Relaxed structures from a DFT study of C at the coincidence interface of Rh(111) with two sheets of graphene

They can include metastable forms and reference structures, such as a clean host or a free molecule. Learned potentials proposed many of the starting structures, and made any amorphous part.

A periodic cell (Rh108), relaxed in r2SCAN+rVV10:
108
Lattice="11.362 0 0 0 11.362 0 0 0 11.362" pbc="T T T"
Rh 0 0 0
Rh 3.787 0 0
Rh 7.574 0 0
Rh 1.893 1.894 0
Rh 5.681 1.894 0
Rh 9.468 1.894 0
Rh 0 3.788 0
Rh 3.787 3.788 0
Rh 7.574 3.788 0
Rh 1.893 5.682 0
Rh 5.681 5.681 0
Rh 9.468 5.681 0
Rh 0 7.575 0
Rh 3.787 7.575 0
Rh 7.574 7.575 0
Rh 1.893 9.469 0
Rh 5.681 9.469 0
Rh 9.468 9.469 0
Rh 1.893 0 1.894
Rh 5.681 0 1.893
Rh 9.468 0 1.894
Rh 0 1.894 1.894
Rh 3.787 1.894 1.894
Rh 7.574 1.894 1.894
Rh 1.893 3.788 1.894
Rh 5.681 3.788 1.894
Rh 9.468 3.788 1.894
Rh 0 5.681 1.894
Rh 3.787 5.681 1.894
Rh 7.574 5.681 1.894
Rh 1.893 7.575 1.894
Rh 5.681 7.575 1.894
Rh 9.468 7.575 1.894
Rh -0.001 9.469 1.893
Rh 3.787 9.469 1.894
Rh 7.574 9.469 1.893
Rh -0.001 0 3.787
Rh 3.787 0 3.787
Rh 7.574 0 3.787
Rh 1.893 1.894 3.787
Rh 5.681 1.894 3.787
Rh 9.468 1.894 3.787
Rh 0 3.788 3.787
Rh 3.787 3.788 3.787
Rh 7.574 3.788 3.787
Rh 1.893 5.682 3.787
Rh 5.681 5.681 3.788
Rh 9.468 5.681 3.787
Rh 0 7.575 3.787
Rh 3.787 7.575 3.788
Rh 7.574 7.575 3.787
Rh 1.893 9.469 3.787
Rh 5.68 9.469 3.787
Rh 9.468 9.469 3.787
Rh 1.893 0 5.681
Rh 5.68 0 5.681
Rh 9.468 0 5.681
Rh 0 1.894 5.681
Rh 3.787 1.894 5.681
Rh 7.574 1.894 5.681
Rh 1.893 3.788 5.681
Rh 5.68 3.788 5.681
Rh 9.468 3.788 5.681
Rh 0 5.682 5.681
Rh 3.787 5.681 5.681
Rh 7.574 5.681 5.681
Rh 1.893 7.575 5.681
Rh 5.681 7.575 5.681
Rh 9.468 7.575 5.681
Rh -0.001 9.469 5.681
Rh 3.787 9.469 5.681
Rh 7.574 9.468 5.681
Rh -0.001 0 7.575
Rh 3.787 0 7.575
Rh 7.574 0 7.574
Rh 1.893 1.894 7.575
Rh 5.681 1.894 7.575
Rh 9.468 1.894 7.574
Rh 0 3.788 7.575
Rh 3.787 3.788 7.575
Rh 7.574 3.788 7.575
Rh 1.893 5.682 7.575
Rh 5.68 5.681 7.575
Rh 9.468 5.681 7.574
Rh -0.001 7.575 7.575
Rh 3.787 7.575 7.575
Rh 7.574 7.575 7.575
Rh 1.893 9.469 7.575
Rh 5.68 9.469 7.574
Rh 9.468 9.469 7.575
Rh 1.893 0 9.468
Rh 5.681 0 9.468
Rh 9.468 0 9.468
Rh 0 1.894 9.468
Rh 3.787 1.894 9.468
Rh 7.574 1.894 9.468
Rh 1.893 3.788 9.468
Rh 5.681 3.788 9.468
Rh 9.468 3.788 9.468
Rh 0 5.681 9.468
Rh 3.787 5.681 9.468
Rh 7.575 5.681 9.468
Rh 1.893 7.575 9.469
Rh 5.681 7.575 9.468
Rh 9.468 7.575 9.468
Rh 0 9.469 9.468
Rh 3.787 9.469 9.468
Rh 7.574 9.469 9.468

A periodic cell (CRh108), relaxed in r2SCAN+rVV10:
109
Lattice="11.362 0 0 0 11.362 0 0 0 11.362" pbc="T T T"
Rh 7.572 7.576 -0.001
C 1.892 1.895 1.893
Rh 3.884 1.895 1.894
Rh 7.573 1.895 1.893
Rh 11.261 1.895 1.893
Rh 5.688 3.802 1.893
Rh 9.458 3.802 1.893
Rh 1.891 3.888 1.893
Rh 3.799 5.69 1.893
Rh 7.573 5.683 1.893
Rh 11.346 5.691 1.894
Rh 1.892 7.576 1.893
Rh 5.679 7.575 1.893
Rh 9.466 7.576 1.893
Rh 3.799 9.461 1.893
Rh 7.572 9.469 1.893
Rh 11.347 9.461 1.893
Rh 1.892 11.264 1.894
Rh 5.687 11.35 1.893
Rh 9.457 11.349 1.893
Rh 5.688 1.895 3.8
Rh 9.458 1.895 3.8
Rh 3.813 3.816 3.814
Rh 7.573 3.792 3.79
Rh 11.333 3.816 3.814
Rh 1.891 5.69 3.8
Rh 5.686 5.689 3.789
Rh 9.46 5.689 3.79
Rh 3.789 7.575 3.79
Rh 7.573 7.575 3.787
Rh 11.357 7.576 3.79
Rh 1.891 9.461 3.8
Rh 5.686 9.462 3.789
Rh 9.46 9.463 3.79
Rh 3.812 11.336 3.814
Rh 11.333 11.336 3.814
Rh 7.573 11.36 3.79
Rh 1.892 1.895 3.886
Rh 9.459 -0.001 5.687
Rh 3.798 1.895 5.689
Rh 7.573 1.895 5.681
Rh 11.346 1.895 5.689
Rh 1.891 3.802 5.689
Rh 5.686 3.79 5.687
Rh 9.46 3.791 5.688
Rh 3.787 5.688 5.687
Rh 7.573 5.684 5.683
Rh 11.357 5.689 5.688
Rh 1.892 7.576 5.681
Rh 5.681 7.575 5.683
Rh 9.464 7.576 5.683
Rh 3.787 9.463 5.687
Rh 7.572 9.467 5.683
Rh 11.358 9.463 5.687
Rh 1.892 11.35 5.689
Rh 5.685 11.361 5.687
Rh 7.572 0 7.574
Rh 1.892 1.895 7.574
Rh 5.679 1.895 7.574
Rh 9.466 1.895 7.574
Rh 3.788 3.792 7.574
Rh 7.573 3.789 7.574
Rh 11.357 3.791 7.574
Rh 1.892 5.682 7.574
Rh 5.681 5.684 7.574
Rh 9.464 5.685 7.575
Rh 3.786 7.575 7.574
Rh 7.573 7.576 7.574
Rh 11.36 7.576 7.574
Rh 1.891 9.469 7.574
Rh 5.681 9.467 7.574
Rh 9.465 9.468 7.574
Rh 3.788 11.36 7.574
Rh 11.357 11.36 7.574
Rh 5.685 -0.001 9.461
Rh 9.46 -0.001 9.461
Rh 3.799 1.895 9.46
Rh 7.573 1.895 9.467
Rh 11.347 1.895 9.46
Rh 1.892 3.802 9.459
Rh 5.686 3.79 9.461
Rh 9.46 3.791 9.461
Rh 3.788 5.689 9.461
Rh 7.573 5.684 9.466
Rh 11.358 5.689 9.461
Rh 1.892 7.576 9.467
Rh 5.681 7.575 9.466
Rh 9.464 7.576 9.466
Rh 3.788 9.462 9.461
Rh 7.572 9.467 9.466
Rh 11.358 9.463 9.462
Rh 1.892 11.349 9.459
Rh 1.891 1.895 11.262
Rh 5.687 1.895 11.348
Rh 9.457 1.895 11.349
Rh 3.813 3.816 11.334
Rh 11.333 3.816 11.334
Rh 1.892 5.691 11.348
Rh 1.892 9.461 11.349
Rh 3.812 11.336 11.334
Rh 11.333 11.336 11.335
Rh 7.572 3.792 11.358
Rh 5.686 5.689 11.359
Rh 9.459 5.689 11.359
Rh 3.788 7.576 11.359
Rh 11.356 7.576 11.358
Rh 5.686 9.463 11.359
Rh 9.46 9.463 11.359
Rh 7.572 11.359 11.359

A periodic cell (CRh107), relaxed in r2SCAN+rVV10:
108
Lattice="11.362 0 0 0 11.362 0 0 0 11.362" pbc="T T T"
Rh 5.613 1.841 0.001
C 7.572 1.823 0.003
Rh 9.531 1.841 0.003
Rh 1.891 1.881 0.003
Rh 0.004 3.792 0.003
Rh 3.778 3.792 0.002
Rh 7.571 3.835 0.002
Rh 1.891 5.686 0.002
Rh 5.67 5.673 0.003
Rh 9.473 5.673 0.003
Rh 3.791 7.569 0.002
Rh 7.572 7.58 0.002
Rh 11.353 7.568 0.003
Rh 1.891 9.453 0.002
Rh 5.71 9.485 0.002
Rh 9.434 9.484 0.003
Rh 3.789 11.328 0.003
Rh 11.354 11.327 0.002
Rh 3.785 1.882 1.899
Rh 11.359 1.882 1.899
Rh 1.891 3.779 1.897
Rh 5.654 3.797 1.921
Rh 9.49 3.797 1.921
Rh 0.002 5.675 1.899
Rh 3.78 5.675 1.9
Rh 7.572 5.673 1.904
Rh 1.892 7.563 1.901
Rh 5.678 7.572 1.896
Rh 9.466 7.572 1.896
Rh 3.785 9.453 1.897
Rh 7.572 9.484 1.865
Rh 11.359 9.452 1.897
Rh 1.891 11.347 1.897
Rh 5.677 11.319 1.897
Rh 9.467 11.318 1.897
Rh 7.572 1.841 1.962
Rh 1.891 1.883 3.787
Rh 5.674 1.882 3.789
Rh 9.469 1.881 3.79
Rh 0.002 3.773 3.794
Rh 3.781 3.773 3.795
Rh 7.572 3.792 3.797
Rh 1.891 5.669 3.792
Rh 5.675 5.676 3.795
Rh 9.469 5.675 3.795
Rh 3.786 7.566 3.789
Rh 7.572 7.568 3.784
Rh 11.359 7.565 3.79
Rh 1.891 9.455 3.794
Rh 5.678 9.453 3.789
Rh 9.466 9.453 3.79
Rh 7.572 11.328 3.785
Rh 3.783 11.35 3.791
Rh 11.36 11.35 3.791
Rh 3.788 1.883 5.683
Rh 7.572 1.881 5.683
Rh 11.356 1.883 5.684
Rh 1.891 3.774 5.683
Rh 5.677 3.778 5.684
Rh 9.467 3.779 5.683
Rh -0.001 5.669 5.683
Rh 3.782 5.67 5.684
Rh 7.572 5.685 5.683
Rh 1.891 7.561 5.683
Rh 5.673 7.564 5.683
Rh 9.471 7.563 5.684
Rh 0.001 9.455 5.683
Rh 3.78 9.455 5.683
Rh 7.571 9.453 5.683
Rh 5.677 11.347 5.683
Rh 9.467 11.347 5.683
Rh 1.891 11.354 5.684
Rh 1.891 1.883 7.58
Rh 5.675 1.881 7.577
Rh 9.469 1.882 7.577
Rh 0.002 3.773 7.573
Rh 3.78 3.773 7.572
Rh 7.572 3.792 7.57
Rh 1.891 5.669 7.575
Rh 5.675 5.675 7.572
Rh 9.469 5.675 7.572
Rh 3.785 7.566 7.577
Rh 7.572 7.569 7.583
Rh 11.358 7.565 7.578
Rh 1.891 9.455 7.573
Rh 5.678 9.453 7.577
Rh 9.466 9.452 7.577
Rh 7.572 11.328 7.582
Rh 11.36 11.35 7.575
Rh 3.783 11.35 7.576
Rh 7.571 1.842 9.405
Rh 5.653 3.798 9.445
Rh 9.491 3.797 9.446
Rh 3.784 1.881 9.467
Rh 11.359 1.882 9.467
Rh 1.891 3.779 9.47
Rh 0.002 5.676 9.467
Rh 3.779 5.675 9.468
Rh 7.572 5.673 9.463
Rh 1.891 7.563 9.466
Rh 5.678 7.573 9.471
Rh 9.465 7.571 9.472
Rh 3.785 9.453 9.47
Rh 7.572 9.485 9.502
Rh 11.359 9.452 9.47
Rh 1.891 11.346 9.47
Rh 5.676 11.318 9.47
Rh 9.466 11.319 9.47

A periodic cell (C64Rh91), relaxed in r2SCAN+rVV10 with the first 45 atoms held:
155
Lattice="9.3746 2.3196 0 -6.6962 6.9589 0 0 0 22.1977" pbc="T T T"
C -3.356 3.497 15.655
C 5.347 3.485 15.655
C 4 3.873 15.656
C 6.356 4.457 15.656
C 3.664 5.233 15.655
C 4.673 6.205 15.656
C 5.68 2.144 15.909
C 3.005 2.914 15.913
C 7.684 4.075 15.913
C -2.361 4.456 15.909
C 2.336 5.615 15.909
C 4.34 7.546 15.913
C 4.676 1.186 16.095
C 3.344 1.572 16.113
C 7.012 1.767 16.105
C -0.698 2.72 16.113
C 8.012 2.727 16.094
C 1.674 3.304 16.094
C -1.03 4.066 16.095
C 1.343 4.65 16.105
C -2.7 5.798 16.105
C -4.032 6.185 16.094
C 2.008 6.963 16.095
C 3.008 7.923 16.113
C 2.346 0.584 16.37
C 0.992 0.979 16.419
C 0.657 2.349 16.37
C 9.347 2.323 16.37
C -0.012 5.023 16.354
C -0.347 6.391 16.391
C -1.7 6.785 16.354
C 0.67 7.366 16.354
Rh 0.968 2.531 18.628
Rh 9.034 2.502 18.628
Rh -0.329 4.842 18.623
Rh -4.348 7.182 18.628
Rh -1.699 7.15 18.623
Rh 0.985 7.182 18.623
Rh -1.703 2.513 18.7
Rh 3.668 2.546 18.7
Rh 6.334 2.536 18.697
Rh -3.027 4.827 18.697
Rh 5.01 4.845 18.724
Rh 2.348 4.853 18.697
Rh 3.69 7.156 18.7
Rh 0.991 0.979 0.808
Rh 3.676 0.978 0.805
Rh -3.028 3.299 0.805
Rh -0.35 3.304 0.805
Rh 2.332 3.299 0.807
Rh 5.011 3.299 0.805
Rh 7.686 3.298 0.808
Rh -4.365 5.616 0.808
Rh -1.687 5.618 0.799
Rh 0.991 5.617 0.799
Rh 3.67 5.615 0.805
Rh -0.347 7.937 0.8
Rh 2.327 7.932 0.805
Rh -1.686 2.523 3.002
Rh 0.99 2.524 3.003
Rh 3.666 2.526 3.002
Rh 6.351 2.522 2.998
Rh 9.029 2.525 3.003
Rh -3.026 4.849 2.998
Rh -0.35 4.844 2.997
Rh 2.326 4.844 2.998
Rh 5.009 4.845 2.996
Rh -4.367 7.167 3.003
Rh -1.688 7.167 2.997
Rh 0.993 7.164 2.997
Rh 3.671 7.167 3.002
Rh -0.35 1.753 5.197
Rh 2.33 1.755 5.197
Rh 5.008 1.754 5.196
Rh -1.689 4.073 5.196
Rh 0.99 4.075 5.195
Rh 3.67 4.075 5.197
Rh 6.346 4.073 5.197
Rh -5.705 6.391 5.198
Rh -3.026 6.392 5.195
Rh -0.349 6.392 5.196
Rh 2.33 6.392 5.196
Rh 5.009 6.391 5.197
Rh 0.989 8.711 5.195
Rh 0.99 0.979 7.359
Rh 3.668 0.98 7.361
Rh -3.029 3.299 7.367
Rh -0.349 3.299 7.36
Rh 2.33 3.298 7.362
Rh 5.008 3.301 7.366
Rh 7.687 3.3 7.363
Rh -4.368 5.618 7.364
Rh -1.69 5.618 7.363
Rh 0.992 5.618 7.363
Rh 3.67 5.618 7.367
Rh -0.35 7.94 7.363
Rh 2.329 7.938 7.361
Rh -1.685 2.526 9.517
Rh 0.984 2.522 9.512
Rh 3.668 2.523 9.517
Rh 6.356 2.521 9.514
Rh 9.03 2.52 9.511
Rh -0.355 4.845 9.509
Rh 2.321 4.838 9.515
Rh 5.009 4.844 9.532
Rh -3.03 4.854 9.517
Rh -4.367 7.17 9.512
Rh -1.686 7.168 9.509
Rh 0.99 7.159 9.508
Rh 3.665 7.164 9.518
C -3.303 3.513 12.544
C 5.4 3.507 12.55
C 5.064 4.863 12.478
C 3.722 5.252 12.54
C -1.631 1.77 12.637
C 4.395 2.541 12.62
C 3.055 2.93 12.623
C -1.964 3.125 12.62
C 6.738 3.121 12.63
C 2.718 4.286 12.611
C -3.638 4.865 12.615
C -4.98 5.252 12.627
C 3.388 6.606 12.614
C 0.041 0.031 12.724
C 2.387 0.611 12.716
C 4.73 1.191 12.746
C -0.293 1.385 12.711
C 2.052 1.964 12.701
C 0.712 2.352 12.715
C -0.962 4.091 12.741
C 1.382 4.673 12.737
C -2.635 5.829 12.742
C -5.315 6.603 12.706
C 2.051 6.991 12.744
C 7.071 1.771 12.756
C 0.378 3.705 12.75
C -1.297 5.443 12.802
C 1.048 6.024 12.802
C -2.97 7.182 12.754
C -0.628 7.764 12.811
C 1.715 8.343 12.763
C -0.292 6.41 12.858
Rh -0.339 1.75 20.843
Rh 2.324 1.747 20.843
Rh 5.011 1.739 20.833
Rh -1.676 4.08 20.833
Rh 0.986 4.06 20.824
Rh 3.661 4.064 20.842
Rh 6.361 4.067 20.843
Rh -5.707 6.401 20.844
Rh -3.034 6.403 20.824
Rh -0.348 6.392 20.824
Rh 2.318 6.397 20.833
Rh 5.007 6.404 20.842
Rh 1.005 8.713 20.824

A periodic cell (C65Rh91), relaxed in r2SCAN+rVV10 with the first 45 atoms held:
156
Lattice="9.3746 2.3196 0 -6.6962 6.9589 0 0 0 22.1977" pbc="T T T"
C -3.356 3.497 15.655
C 5.347 3.485 15.655
C 4 3.873 15.656
C 6.356 4.457 15.656
C 3.663 5.233 15.655
C 4.673 6.205 15.656
C 5.68 2.144 15.91
C 3.005 2.914 15.913
C 7.684 4.075 15.913
C -2.361 4.456 15.91
C 2.336 5.615 15.91
C 4.34 7.546 15.913
C 4.676 1.186 16.094
C 3.344 1.572 16.113
C 7.012 1.767 16.105
C -0.698 2.72 16.113
C 8.012 2.727 16.094
C 1.674 3.304 16.094
C -1.03 4.066 16.094
C 1.343 4.65 16.105
C -2.7 5.798 16.105
C -4.032 6.185 16.094
C 2.008 6.963 16.094
C 3.008 7.923 16.113
C 2.346 0.584 16.37
C 0.992 0.979 16.419
C 0.657 2.349 16.37
C 9.347 2.323 16.37
C -0.012 5.023 16.354
C -0.347 6.391 16.391
C -1.7 6.785 16.354
C 0.67 7.366 16.354
Rh 0.968 2.531 18.628
Rh 9.034 2.502 18.628
Rh -0.329 4.842 18.623
Rh -4.348 7.182 18.628
Rh -1.699 7.15 18.623
Rh 0.985 7.182 18.623
Rh -1.703 2.513 18.7
Rh 3.668 2.546 18.7
Rh 6.334 2.536 18.697
Rh -3.027 4.827 18.697
Rh 5.01 4.845 18.724
Rh 2.348 4.853 18.697
Rh 3.69 7.157 18.7
Rh 0.991 0.978 0.81
Rh 3.677 0.976 0.807
Rh -3.028 3.299 0.809
Rh -0.351 3.304 0.807
Rh 2.331 3.298 0.807
Rh 5.012 3.298 0.805
Rh 7.687 3.297 0.809
Rh -4.364 5.616 0.81
Rh -1.687 5.618 0.804
Rh 0.989 5.616 0.804
Rh 3.67 5.614 0.805
Rh -0.346 7.935 0.803
Rh 2.327 7.931 0.807
Rh -1.687 2.519 3.007
Rh 0.989 2.521 3.003
Rh 3.666 2.523 3.001
Rh 6.352 2.521 2.997
Rh 9.029 2.524 3.006
Rh -3.027 4.848 3.003
Rh -0.35 4.84 3.005
Rh 2.325 4.843 2.996
Rh 5.01 4.844 2.995
Rh -4.369 7.167 3.008
Rh -1.687 7.167 3.002
Rh 0.995 7.163 3.002
Rh 3.671 7.167 3.001
Rh 2.334 1.746 5.198
Rh 5.002 1.744 5.194
Rh -0.347 1.751 5.2
Rh -1.687 4.071 5.202
Rh 0.988 4.08 5.198
Rh 3.669 4.073 5.167
Rh 6.349 4.079 5.198
Rh -5.708 6.386 5.201
Rh -3.027 6.387 5.201
Rh -0.352 6.392 5.203
Rh 2.32 6.391 5.193
Rh 5.017 6.387 5.199
Rh 0.987 8.713 5.199
Rh 0.994 0.976 7.365
Rh 3.67 0.964 7.375
Rh -3.021 3.301 7.398
Rh -0.344 3.3 7.371
Rh 2.297 3.275 7.351
Rh 5.052 3.279 7.354
Rh 7.689 3.303 7.371
Rh -4.368 5.611 7.371
Rh -1.693 5.614 7.367
Rh 0.978 5.624 7.378
Rh 3.671 5.663 7.355
Rh -0.356 7.941 7.372
Rh 2.323 7.936 7.368
C 3.706 4.088 8.648
Rh -1.674 2.516 9.528
Rh 0.943 2.495 9.545
Rh 9.031 2.518 9.525
Rh -0.374 4.834 9.517
Rh -3.032 4.875 9.53
Rh -4.377 7.167 9.517
Rh -1.669 7.151 9.517
Rh 0.992 7.165 9.517
Rh 6.4 2.496 9.551
Rh 3.663 7.216 9.551
Rh 3.679 2.425 9.706
Rh 2.236 4.875 9.697
Rh 5.081 4.894 9.808
C 4.995 4.853 12.354
C -3.368 3.506 12.487
C 5.332 3.49 12.475
C 3.646 5.244 12.479
C 4.325 2.525 12.576
C 2.981 2.916 12.598
C -2.033 3.114 12.611
C 6.669 3.107 12.609
C 7.674 4.078 12.64
C 2.644 4.275 12.581
C -3.707 4.855 12.611
C 3.316 6.594 12.617
C 4.324 7.561 12.642
C -0.365 1.373 12.747
C 1.981 1.952 12.729
C 2.316 0.598 12.758
C 4.66 1.178 12.754
C 7.001 1.759 12.77
C 0.641 2.34 12.752
C 9.345 2.338 12.765
C 0.306 3.693 12.783
C -1.033 4.079 12.764
C 1.311 4.661 12.756
C -1.367 5.431 12.825
C -2.706 5.817 12.768
C 0.977 6.012 12.834
C -5.385 6.59 12.75
C 1.981 6.978 12.778
C -3.041 7.17 12.788
C -0.699 7.752 12.828
C 1.645 8.331 12.8
C -0.363 6.398 12.89
Rh -0.34 1.749 20.845
Rh 2.324 1.745 20.844
Rh 5.011 1.738 20.833
Rh -1.676 4.08 20.834
Rh 0.986 4.06 20.824
Rh 3.661 4.063 20.843
Rh 6.361 4.067 20.844
Rh -5.707 6.4 20.846
Rh -3.035 6.401 20.825
Rh -0.348 6.392 20.825
Rh 2.317 6.396 20.834
Rh 5.007 6.403 20.843
Rh 1.005 8.712 20.826

A periodic cell (C65Rh91), relaxed in r2SCAN+rVV10 with the first 45 atoms held:
156
Lattice="9.3746 2.3196 0 -6.6962 6.9589 0 0 0 22.1977" pbc="T T T"
C -3.356 3.497 15.655
C 5.347 3.485 15.655
C 4 3.873 15.656
C 6.356 4.457 15.656
C 3.663 5.233 15.655
C 4.673 6.205 15.656
C 5.68 2.144 15.91
C 3.005 2.914 15.913
C 7.684 4.075 15.913
C -2.361 4.456 15.91
C 2.336 5.615 15.91
C 4.34 7.546 15.913
C 4.676 1.186 16.094
C 3.344 1.572 16.113
C 7.012 1.767 16.105
C -0.698 2.72 16.113
C 8.012 2.727 16.094
C 1.674 3.304 16.094
C -1.03 4.066 16.094
C 1.343 4.65 16.105
C -2.7 5.798 16.105
C -4.032 6.185 16.094
C 2.008 6.963 16.094
C 3.008 7.923 16.113
C 2.346 0.584 16.37
C 0.992 0.979 16.419
C 0.657 2.349 16.37
C 9.347 2.323 16.37
C -0.012 5.023 16.354
C -0.347 6.391 16.391
C -1.7 6.785 16.354
C 0.67 7.366 16.354
Rh 0.968 2.531 18.628
Rh 9.034 2.502 18.628
Rh -0.329 4.842 18.623
Rh -4.348 7.182 18.628
Rh -1.699 7.15 18.623
Rh 0.985 7.182 18.623
Rh -1.703 2.513 18.7
Rh 3.668 2.546 18.7
Rh 6.334 2.536 18.697
Rh -3.027 4.827 18.697
Rh 5.01 4.845 18.724
Rh 2.348 4.853 18.697
Rh 3.69 7.157 18.7
Rh 0.989 0.984 0.799
Rh 3.671 0.983 0.794
Rh -3.032 3.305 0.796
Rh -0.353 3.31 0.795
Rh 2.329 3.304 0.799
Rh 5.008 3.304 0.795
Rh 7.683 3.304 0.798
Rh -4.368 5.623 0.798
Rh -1.691 5.624 0.791
Rh 0.988 5.623 0.79
Rh 3.667 5.621 0.795
Rh -0.351 7.943 0.79
Rh 2.324 7.938 0.798
Rh -1.692 2.531 2.988
Rh 0.983 2.535 2.988
Rh 3.663 2.534 2.988
Rh 6.346 2.531 2.983
Rh 9.023 2.534 2.99
Rh -3.03 4.856 2.984
Rh -0.354 4.853 2.983
Rh 2.32 4.852 2.983
Rh 5.004 4.852 2.982
Rh -4.372 7.175 2.992
Rh -1.689 7.175 2.982
Rh 0.989 7.172 2.983
Rh 3.665 7.172 2.987
Rh -0.36 1.754 5.175
Rh 2.325 1.762 5.175
Rh 4.995 1.772 5.171
Rh -1.693 4.081 5.179
Rh 0.984 4.078 5.173
Rh 3.665 4.088 5.179
Rh 6.34 4.084 5.184
Rh -5.708 6.405 5.176
Rh -3.036 6.404 5.172
Rh -0.361 6.406 5.174
Rh 2.33 6.406 5.174
Rh 5.013 6.404 5.173
Rh 0.98 8.722 5.178
Rh 0.981 0.992 7.335
Rh 3.66 0.996 7.337
Rh -0.35 3.308 7.337
Rh 2.317 3.315 7.338
Rh 4.996 3.319 7.349
Rh 7.677 3.307 7.348
Rh -4.372 5.631 7.34
Rh -1.693 5.635 7.339
Rh 0.983 5.632 7.318
Rh 3.663 5.64 7.339
Rh 2.322 7.947 7.335
Rh -0.366 7.95 7.336
Rh -3.029 3.313 7.352
Rh -1.697 2.517 9.511
Rh 0.985 2.494 9.483
Rh 3.663 2.526 9.507
Rh 6.324 2.555 9.508
Rh 9.034 2.551 9.504
Rh -0.448 4.806 9.519
Rh 2.405 4.817 9.518
Rh -3.055 4.871 9.508
Rh 5.018 4.869 9.521
Rh -4.375 7.185 9.494
Rh -1.74 7.203 9.482
Rh 3.696 7.21 9.486
Rh 0.975 7.287 9.511
C 0.97 5.643 10.39
C 4.988 4.762 12.519
C -2.034 3.025 12.644
C 6.666 3.016 12.638
C 5.326 3.405 12.575
C -3.711 4.764 12.626
C 3.646 5.149 12.645
C 5.999 5.731 12.561
C -0.366 1.283 12.743
C 4.321 2.439 12.656
C 2.981 2.83 12.713
C 7.672 3.988 12.655
C -5.388 6.501 12.73
C 3.312 6.503 12.722
C -4.382 7.467 12.734
C 4.32 7.469 12.659
C 1.979 1.862 12.767
C 0.639 2.25 12.796
C -1.034 3.988 12.822
C 2.646 4.183 12.771
C -2.706 5.727 12.76
C -3.043 7.08 12.768
C -2.038 8.047 12.77
C 1.643 8.24 12.84
C 0.303 8.627 12.8
C 2.647 9.206 12.76
C 0.305 3.601 12.89
C 1.313 4.566 12.946
C -1.37 5.341 12.883
C 1.982 6.888 12.899
C -0.701 7.66 12.874
C 0.977 5.921 12.997
C -0.368 6.309 12.993
Rh 5.009 1.742 20.827
Rh -0.342 1.753 20.837
Rh 2.321 1.75 20.838
Rh -1.678 4.084 20.83
Rh 0.983 4.063 20.817
Rh 3.658 4.066 20.839
Rh 6.359 4.07 20.838
Rh -5.709 6.404 20.838
Rh -3.036 6.406 20.819
Rh -0.349 6.396 20.817
Rh 2.316 6.399 20.827
Rh 5.005 6.407 20.836
Rh 1.004 8.715 20.82
